Relaxed structures from a DFT study of the aqueous equilibrium [Fe(H2O)6]³⁺ + C4H4NO2⁻ ⇌ [Fe(C4H5NO2)(OH)(H2O)4]²⁺ + H2O; ligand, in any protonation state: succinimidate

They can include metastable forms and fragments. Learned potentials proposed many of the starting structures.

A dissolved species (4 C, 1 Fe, 14 H, 1 N and 7 O atoms, charge +2, sextet), relaxed in B3LYP-D4 in a continuum of water:
27
pbc="F F F"
Fe -1.522 0.072 -0.149
O 0.462 0.026 -0.673
C 1.504 -0.02 0.008
C 2.899 -0.038 -0.546
C 3.796 -0.097 0.698
C 2.839 -0.111 1.87
O 3.09 -0.155 3.056
N 1.538 -0.063 1.357
H 3.002 -0.909 -1.211
H 3.045 0.864 -1.159
H 4.462 0.773 0.798
H 4.422 -1.001 0.743
O -3.625 0.139 -0.022
O -1.528 2.156 -0.245
O -1.818 0.198 -2.266
O -1.214 -0.024 1.662
O -1.71 -1.996 -0.412
H 0.671 -0.061 1.917
H -4.061 0.897 -0.448
H -4.101 -0.654 -0.323
H -1.82 2.641 0.546
H -1.96 2.573 -1.009
H -2.617 -0.216 -2.633
H -1.079 -0.09 -2.827
H -1.941 0.001 2.305
H -1.263 -2.553 0.248
H -1.471 -2.352 -1.285

A dissolved species (4 C, 1 Fe, 14 H, 1 N and 7 O atoms, charge +2, sextet), relaxed in B3LYP-D4 in a continuum of water:
27
pbc="F F F"
Fe 0.568 -0.771 -0.675
O 0.431 0.118 2.558
C -0.326 0.783 1.844
C -1.225 1.883 2.355
C -1.937 2.386 1.104
C -1.384 1.522 -0.003
O -1.72 1.612 -1.188
N -0.456 0.617 0.478
H -1.9 1.461 3.115
H -0.602 2.643 2.851
H -1.729 3.44 0.865
H -3.03 2.263 1.132
O -0.839 -2.254 -0.336
O 2.086 0.557 -1.15
O -0.447 -0.249 -2.337
O 1.651 -1.373 0.921
O 1.609 -2.185 -1.846
H -0.571 -3.003 0.225
H -1.288 -2.63 -1.114
H 2.2 0.795 -2.087
H 2.972 0.359 -0.799
H -1.023 0.553 -2.087
H 0.07 -0.028 -3.131
H 1.683 -2.328 1.106
H 1.272 -0.893 1.735
H 2.581 -2.159 -1.809
H 1.355 -3.117 -1.728

A dissolved species (4 C, 1 Fe, 16 H, 1 N and 8 O atoms, charge +2, sextet), relaxed in B3LYP-D4 in a continuum of water:
30
pbc="F F F"
Fe -1.188 0.156 -0.748
O 0.527 0.697 0.494
C 1.461 0.006 0.926
C 2.605 0.505 1.767
C 3.464 -0.743 2.013
C 2.738 -1.864 1.298
O 3.047 -3.037 1.223
N 1.6 -1.324 0.703
H 2.196 0.951 2.687
H 3.125 1.303 1.217
H 3.559 -1.007 3.077
H 4.48 -0.662 1.599
O -3.351 -0.465 -0.763
O -1.903 0.083 -2.833
O 0.385 0.986 -2.057
O -0.675 -1.616 -0.783
O -1.97 2.119 -0.762
O -1.834 0.175 1.351
H 0.902 -1.841 0.142
H -3.976 0.239 -0.516
H -3.538 -1.205 -0.161
H -2.75 -0.396 -2.826
H -1.325 -0.402 -3.446
H 1.013 1.548 -1.573
H 0.069 1.523 -2.803
H -1.041 -2.219 -1.45
H -1.525 2.768 -1.333
H -2.081 2.549 0.103
H -2.747 0.45 1.534
H -1.269 0.722 1.923

A dissolved species (4 C, 1 Fe, 16 H, 1 N and 8 O atoms, charge +2, sextet), relaxed in B3LYP-D4 in a continuum of water:
30
pbc="F F F"
Fe -0.51 0.828 -0.421
O 0.007 -0.637 2.565
C 0.665 -1.14 1.651
C 1.552 -2.351 1.813
C 2.127 -2.577 0.42
C 1.546 -1.452 -0.403
O 1.809 -1.256 -1.591
N 0.685 -0.668 0.349
H 2.312 -2.129 2.578
H 0.94 -3.185 2.188
H 1.822 -3.532 -0.036
H 3.224 -2.522 0.371
O -1.182 -0.364 -2.077
O 0.857 1.085 -2.036
O -1.028 1.488 1.567
O -2.285 -0.482 0.194
O -1.94 2.197 -1.066
O 0.72 2.562 0.106
H -2.062 -0.756 -1.952
H -1.159 0.034 -2.963
H 1.304 0.182 -2.082
H 1.576 1.717 -1.873
H -0.731 0.715 2.141
H -1.986 1.584 1.697
H -3.104 0.042 0.219
H -2.212 -0.873 1.081
H -1.781 3.138 -0.878
H -2.237 2.139 -1.99
H 0.351 2.902 0.94
H 0.717 3.312 -0.514

A dissolved species (4 C, 1 Fe, 14 H, 1 N and 7 O atoms, charge +2, sextet), relaxed in B3LYP-D4 in a continuum of water:
27
pbc="F F F"
Fe 0.541 0.975 0.979
O -0.415 -0.726 0.345
C -0.594 -1.213 -0.787
C -1.354 -2.475 -1.077
C -1.281 -2.616 -2.603
C -0.476 -1.421 -3.068
O -0.157 -1.112 -4.197
N -0.129 -0.676 -1.935
H -2.378 -2.366 -0.688
H -0.88 -3.304 -0.529
H -2.266 -2.589 -3.092
H -0.771 -3.534 -2.933
O -0.182 0.371 2.898
O 1.144 1.447 -0.694
O 2.23 -0.124 1.517
O -1.225 2.083 0.845
O 1.372 2.603 2.041
H -1.217 2.83 0.222
H -1.026 -0.111 2.915
H 2.343 2.642 2.062
H 2.416 -0.236 2.465
H 1.606 2.286 -0.851
H -0.252 1.065 3.575
H -1.619 2.412 1.671
H 3.071 0.112 1.09
H 0.428 0.193 -1.935
H 1.07 3.485 1.762

A dissolved species (4 C, 1 Fe, 14 H, 1 N and 7 O atoms, charge +2, sextet), relaxed in B3LYP-D4 in a continuum of water:
27
pbc="F F F"
Fe -0.147 1.132 -0.256
O -0.725 -1.856 -1.667
C -0.206 -1.946 -0.55
C 0.13 -3.252 0.129
C 0.763 -2.828 1.449
C 0.71 -1.32 1.413
O 1.113 -0.588 2.322
N 0.146 -0.863 0.235
H -0.798 -3.833 0.245
H 0.8 -3.827 -0.527
H 0.219 -3.177 2.34
H 1.813 -3.139 1.56
O -2.104 1.124 0.436
O -0.745 0.632 -2.117
O 0.449 1.734 1.572
O -0.458 3.16 -0.749
O 1.781 1.379 -0.975
H -2.812 1.172 -0.23
H 1.884 1.532 -1.93
H 0.023 3.499 -1.524
H -0.85 -0.38 -2.138
H 1.102 2.454 1.626
H -1.382 3.446 -0.854
H 0.822 0.913 2.046
H 2.356 2.021 -0.522
H -2.328 1.768 1.131
H -1.556 1.042 -2.463

A dissolved species (4 C, 1 Fe, 14 H, 1 N and 7 O atoms, charge +2, sextet), relaxed in B3LYP-D4 in a continuum of water:
27
pbc="F F F"
Fe 0.473 1.073 0.898
O -0.543 -0.603 0.286
C -0.644 -1.157 -0.825
C -1.445 -2.396 -1.105
C -1.227 -2.653 -2.602
C -0.32 -1.533 -3.063
O 0.122 -1.32 -4.173
N -0.044 -0.725 -1.954
H -2.494 -2.204 -0.833
H -1.08 -3.206 -0.455
H -2.156 -2.619 -3.191
H -0.735 -3.614 -2.813
O -0.329 0.533 2.808
O 1.129 1.481 -0.772
O 2.13 -0.067 1.461
O -1.264 2.216 0.724
O 1.344 2.716 1.895
H -1.214 3.01 0.165
H -0.477 -0.417 2.956
H 0.734 3.319 2.354
H 2.311 -0.175 2.41
H 1.727 2.233 -0.91
H 0.147 0.857 3.592
H -1.719 2.476 1.544
H 2.977 0.147 1.035
H 0.546 0.122 -1.959
H 2.051 2.507 2.531

A dissolved species (4 C, 1 Fe, 14 H, 1 N and 7 O atoms, charge +2, sextet), relaxed in B3LYP-D4 in a continuum of water:
27
pbc="F F F"
Fe -1.439 -0.465 -0.194
O 0.354 -0.156 0.779
C 1.392 0.407 0.383
C 2.67 0.518 1.163
C 3.616 1.285 0.23
C 2.798 1.563 -1.013
O 3.125 2.153 -2.021
N 1.529 1.006 -0.819
H 3.017 -0.497 1.415
H 2.46 1.037 2.11
H 4.508 0.709 -0.057
H 3.96 2.243 0.647
O -2.302 1.112 0.872
O -1.964 -1.572 1.559
O -3.277 -1.215 -0.877
O -0.5 -2.167 -0.99
O -1.124 0.564 -1.685
H -2.987 0.89 1.526
H -2.648 1.855 0.347
H -2.217 -2.501 1.425
H -1.3 -1.574 2.269
H -3.978 -1.375 -0.222
H -3.687 -0.722 -1.607
H -0.025 -2.73 -0.354
H -1.072 -2.762 -1.505
H 0.75 1.046 -1.495
H -1.661 1.348 -1.885

A dissolved species with 12 outer waters (4 C, 1 Fe, 38 H, 1 N and 19 O atoms, charge +2, sextet), relaxed in B3LYP-D4 in a continuum of water:
63
pbc="F F F"
Fe 0.058 0.74 0.015
O 2.17 1.128 -0.269
C 3.093 0.693 0.437
C 4.559 0.727 0.102
C 5.234 0.036 1.295
C 4.095 -0.34 2.216
O 4.15 -0.925 3.286
N 2.911 0.091 1.638
H 4.712 0.209 -0.857
H 4.865 1.775 -0.036
H 5.93 0.688 1.844
H 5.783 -0.877 1.019
O -1.976 0.419 0.009
O -0.211 2.802 0.125
O -0.103 0.977 -2.128
O 0.276 0.524 1.855
O 0.47 -1.198 -0.392
H 1.962 0.026 2.058
H -2.556 1.175 -0.309
H -2.297 -0.444 -0.4
H -0.872 3.058 0.827
H -0.551 3.205 -0.711
H -0.618 0.233 -2.549
H 0.778 0.966 -2.582
H -0.529 0.522 2.408
H 0.702 -1.839 0.333
H 0.863 -1.499 -1.261
O 0.893 -2.96 1.544
H 1.518 -3.673 1.342
H 1.155 -2.618 2.441
O -1.322 -1.163 -3.199
H -1.878 -1.523 -2.46
H -1.904 -1.088 -3.97
O -2.408 0.757 2.747
H -2.5 0.444 1.821
H -3.09 0.3 3.262
O 1.35 -1.88 -2.806
H 1.83 -1.06 -3.045
H 0.445 -1.743 -3.161
O -3.415 2.557 -0.613
H -2.838 2.978 -1.286
H -3.174 3.005 0.224
O 1.646 -2.042 3.987
H 1.07 -1.32 4.284
H 2.527 -1.626 3.865
O -1.346 3.406 -2.285
H -1.105 4.054 -2.963
H -0.915 2.556 -2.53
O -1.719 -3.645 0.864
H -2.27 -3.662 1.661
H -0.816 -3.412 1.18
O -2.704 -1.894 -0.989
H -3.681 -2.027 -1.04
H -2.356 -2.554 -0.336
O -2.208 3.33 1.837
H -2.228 4.061 2.472
H -2.35 2.5 2.353
O 2.403 0.744 -3.112
H 2.781 1.079 -2.28
H 2.795 1.275 -3.823
O -5.428 -2.218 -1.113
H -5.76 -2.397 -2.008
H -5.896 -1.412 -0.84
